Relaxed surfaces of LiRh2Zn3 (Cmmm)

Miller indices refer to the conventional cell with roughly a = 4.2 Å, b = 12.9 Å, c = 3.1 Å. A slab's termination, or an adsorbate's site, needn't be the most stable one. Unless it was free, the lattice is the bulk crystal's, which may come from another functional.

A (010) slab (2 Li, 4 Rh and 6 Zn atoms), relaxed in RPBE:
12
Lattice="3.0811 0 0 0 4.2683 0 0 0 25.415" pbc="T T F"
Zn 1.541 0 7.073
Rh 0 2.134 7.444
Li 0 0 9.404
Zn 1.541 2.134 9.454
Rh 0 2.134 11.499
Zn 1.541 0 11.73
Zn 1.541 2.134 13.685
Rh 0 0 13.916
Zn 1.541 0 15.961
Li 0 2.134 16.011
Rh 0 0 17.971
Zn 1.541 2.134 18.342

A (010) slab with H added as an adsorbate (1 H, 4 Li, 8 Rh and 12 Zn atoms), relaxed in RPBE with the first 16 atoms held:
25
Lattice="3.0811 4.2683 0 -3.0811 4.2683 0 0 0 25.415" pbc="T T F"
Zn -1.541 4.268 5.823
Zn 1.541 4.268 5.823
Rh 0 2.134 6.194
Rh 0 6.402 6.194
Li 0 0 8.154
Zn -1.541 2.134 8.204
Zn 1.541 2.134 8.204
Li 0 4.268 8.154
Rh 0 2.134 10.249
Rh 0 6.402 10.249
Zn -1.541 4.268 10.48
Zn 1.541 4.268 10.48
Zn -1.541 2.134 12.435
Zn 1.541 2.134 12.435
Rh 0 0 12.666
Rh 0 4.268 12.666
Li 0 2.134 14.732
Zn -1.541 4.268 14.706
Zn 1.541 4.268 14.695
Li 0 6.402 14.732
Rh 0.037 4.268 16.756
Rh 3.044 4.268 16.756
Zn -1.541 2.198 17.115
Zn -1.541 6.339 17.115
H 1.541 4.268 17.704

A (010) slab with H added as an adsorbate (1 H, 4 Li, 8 Rh and 12 Zn atoms), relaxed in RPBE with the first 16 atoms held:
25
Lattice="3.0811 4.2683 0 -3.0811 4.2683 0 0 0 25.415" pbc="T T F"
Zn -1.541 4.268 5.823
Zn 1.541 4.268 5.823
Rh 0 2.134 6.194
Rh 0 6.402 6.194
Li 0 0 8.154
Zn -1.541 2.134 8.204
Zn 1.541 2.134 8.204
Li 0 4.268 8.154
Rh 0 2.134 10.249
Rh 0 6.402 10.249
Zn -1.541 4.268 10.48
Zn 1.541 4.268 10.48
Zn -1.541 2.134 12.435
Zn 1.541 2.134 12.435
Rh 0 0 12.666
Rh 0 4.268 12.666
Zn -1.498 4.268 14.699
Zn 1.498 4.268 14.699
Li 0 2.131 14.751
Li 0 6.406 14.751
Rh 0 0 16.724
Rh 0 4.268 16.729
Zn -1.541 2.134 17.112
Zn 1.541 2.134 17.112
H 0 0 18.314

A (010) slab with CO added as an adsorbate (1 C, 4 Li, 1 O, 8 Rh and 12 Zn atoms), relaxed in RPBE with the first 16 atoms held:
26
Lattice="3.0811 4.2683 0 -3.0811 4.2683 0 0 0 25.415" pbc="T T F"
Zn -1.541 4.268 5.823
Zn 1.541 4.268 5.823
Rh 0 2.134 6.194
Rh 0 6.402 6.194
Li 0 0 8.154
Zn -1.541 2.134 8.204
Zn 1.541 2.134 8.204
Li 0 4.268 8.154
Rh 0 2.134 10.249
Rh 0 6.402 10.249
Zn -1.541 4.268 10.48
Zn 1.541 4.268 10.48
Zn -1.541 2.134 12.435
Zn 1.541 2.134 12.435
Rh 0 0 12.666
Rh 0 4.268 12.666
Li 0 2.099 14.697
Zn -1.513 4.269 14.716
Zn 1.513 4.269 14.716
Li 0 6.437 14.696
Rh 0 0.001 16.682
Rh 0 4.269 16.947
Zn -1.541 2.135 17.033
Zn 1.541 2.135 17.033
C 0 4.267 18.823
O 0 4.267 19.985

A (010) slab with CO added as an adsorbate (1 C, 4 Li, 1 O, 8 Rh and 12 Zn atoms), relaxed in RPBE with the first 16 atoms held:
26
Lattice="3.0811 4.2683 0 -3.0811 4.2683 0 0 0 25.415" pbc="T T F"
Zn -1.541 4.268 5.823
Zn 1.541 4.268 5.823
Rh 0 2.134 6.194
Rh 0 6.402 6.194
Li 0 0 8.154
Zn -1.541 2.134 8.204
Zn 1.541 2.134 8.204
Li 0 4.268 8.154
Rh 0 2.134 10.249
Rh 0 6.402 10.249
Zn -1.541 4.268 10.48
Zn 1.541 4.268 10.48
Zn -1.541 2.134 12.435
Zn 1.541 2.134 12.435
Rh 0 0 12.666
Rh 0 4.268 12.666
Li 0 2.137 14.701
Zn -1.54 4.271 14.711
Zn 1.54 4.27 14.66
Li 0 6.405 14.701
Rh 0.148 4.272 16.79
Rh 2.932 4.272 16.79
Zn -1.541 2.325 17.08
Zn -1.541 6.221 17.08
C 1.54 4.277 18.286
O 1.54 4.281 19.471
